Relaxed structures from a DFT study of Y on Ga's site at the extrinsic stacking fault on (111) in GaAs (F-43m)

They can include metastable forms, forms that only their symmetry keeps from distorting, and reference structures, such as a clean host or a free molecule. Many lattices were held, and may come from another functional. Learned potentials proposed many of the starting structures, and made any amorphous part.

A periodic cell with the fault and a point defect at one site (84 As, 83 Ga and 1 Y atoms), relaxed in r2SCAN:
168
Lattice="12.0318 -6.9465 0 0 13.8931 0 0 0 22.9622" pbc="T T T"
As 6.016 -3.473 2.438
As 10.027 -3.475 2.438
As 4.012 -0.001 2.439
As 8.023 -0.002 2.442
As 2.007 3.472 2.438
As 6.019 3.472 2.438
As 10.029 3.473 2.438
As 0.003 6.945 2.438
As 4.014 6.946 2.442
As 8.024 6.947 2.437
As 2.007 10.419 2.439
As 0.002 -0.001 2.709
Ga 8.021 -4.631 3.257
Ga 2.04 -1.177 3.328
Ga 6.017 -1.157 3.259
Ga 10.029 -1.16 3.259
Ga 4.014 2.316 3.258
Ga 8.025 2.315 3.259
Ga 0.002 2.352 3.327
Ga 2.008 5.787 3.259
Ga 6.02 5.788 3.259
Ga 9.997 5.77 3.327
Ga 0.002 9.26 3.258
Ga 4.011 9.262 3.26
As 8.021 -4.631 5.713
As 6.019 -1.162 5.716
As 10.03 -1.155 5.715
As 4.012 2.315 5.713
As 8.019 2.316 5.715
As 2.005 5.791 5.715
As 6.015 5.785 5.715
As 0.002 9.261 5.713
As 4.016 9.262 5.716
As 2.034 -1.174 5.766
As 0.001 2.347 5.765
As 10 5.773 5.765
Ga 10.024 -5.787 6.545
Ga 8.027 -2.314 6.536
Ga 2.01 1.16 6.545
Ga 6.017 1.154 6.535
Ga 10.025 1.16 6.535
Ga 4.008 4.632 6.535
Ga 2.01 8.106 6.536
Ga 6.018 8.1 6.536
Ga 0.001 11.573 6.545
Ga 4.033 -2.328 6.571
Ga 8.001 4.619 6.571
Ga 0.002 4.655 6.571
As 10.025 -5.788 9.012
As 4.021 -2.321 9.03
As 8.023 -2.316 9.004
As 2.007 1.159 9.012
As 6.015 1.157 9.004
As 10.027 1.159 9.004
As 0 4.642 9.03
As 4.009 4.63 9.004
As 8.012 4.626 9.03
As 2.006 8.106 9.004
As 6.018 8.103 9.005
As 0 11.575 9.012
Ga 8.02 -4.63 9.828
Ga 2.007 -1.159 9.827
Ga 6.024 -1.155 9.83
Ga 10.021 -1.153 9.83
Ga 0 2.317 9.827
Ga 4.012 2.316 9.827
Ga 8.02 2.308 9.83
Ga 2.011 5.794 9.83
Ga 6.008 5.791 9.83
Ga 10.025 5.788 9.827
Ga 0 9.26 9.827
Ga 4.012 9.254 9.83
As 8.018 -4.629 12.278
As 2.005 -1.157 12.277
As 6.019 -1.153 12.278
As 10.021 -1.157 12.278
As 0 2.315 12.277
As 4.014 2.318 12.278
As 8.024 2.311 12.278
As 2.011 5.79 12.278
As 6.012 5.793 12.278
As 10.027 5.79 12.277
As 0 9.259 12.278
As 4.008 9.257 12.278
Ga 6.008 -3.469 13.09
Ga 10.026 -3.472 13.096
Ga 0 0 13.101
Ga 4.011 0 13.096
Ga 8.021 0 13.109
Ga 2.005 3.474 13.096
Ga 6.023 3.477 13.09
Ga 10.026 3.473 13.096
Ga 0 6.939 13.091
Ga 4.01 6.947 13.109
Ga 8.02 6.947 13.096
Ga 2.005 10.42 13.096
As 6 -3.463 15.552
As 10.024 -3.474 15.563
As -0.001 0.001 15.569
As 4.01 0.003 15.562
As 8.021 0 15.575
As 2.006 3.472 15.562
As 6.031 3.482 15.553
As 10.028 3.473 15.562
As 0 6.93 15.553
As 4.01 6.947 15.575
As 8.021 6.949 15.563
As 2.003 10.42 15.563
Ga 8.002 -4.619 16.356
Ga 2.006 -1.157 16.385
Ga 6.012 -1.154 16.387
Ga 10.026 -1.162 16.387
Ga 0 2.317 16.386
Ga 4.028 2.326 16.356
Ga 8.026 2.318 16.387
Ga 2.006 5.784 16.387
Ga 6.02 5.792 16.387
Ga 10.025 5.789 16.386
Ga 0 9.242 16.356
Ga 4.006 9.265 16.387
As 7.988 -4.612 18.796
As 2.005 -1.158 18.84
As 6.01 -1.154 18.842
As 10.026 -1.164 18.842
As -0.001 2.315 18.841
As 4.043 2.334 18.797
As 8.027 2.318 18.842
As 2.006 5.783 18.842
As 6.021 5.792 18.842
As 10.027 5.79 18.841
As 0 9.224 18.798
As 4.005 9.265 18.842
Ga 9.982 -5.763 19.604
Ga 2.049 1.183 19.604
Ga 0.001 11.527 19.604
Ga 4.008 -2.314 19.664
Ga 8.016 -2.311 19.657
Ga 6.023 1.161 19.657
Ga 10.026 1.151 19.657
Ga 0 4.629 19.664
Ga 4.017 4.635 19.657
Ga 8.024 4.632 19.663
Ga 2.007 8.097 19.657
Ga 6.01 8.107 19.657
As 9.822 -5.67 22.03
As 2.209 1.272 22.031
As 0.004 11.343 22.03
As 4.007 -2.314 22.122
As 7.989 -2.285 22.116
As 10.019 1.113 22.116
As 6.058 1.172 22.115
As 0.001 4.623 22.121
As 8.029 4.634 22.121
As 4.046 4.659 22.115
As 2.015 8.06 22.115
As 5.974 8.117 22.116
Ga 6.01 -3.47 22.944
Ga 9.985 -3.42 22.936
Ga 4.08 0.009 22.937
Ga 8.022 0.001 22.947
Ga 10.005 3.41 22.936
Ga 2.05 3.524 22.936
Ga 6.026 3.477 22.943
Ga 0.001 6.936 22.943
Ga 4.011 6.945 22.947
Ga 7.955 6.957 22.935
Ga 2.033 10.355 22.937
Y 12.03 -6.946 22.955
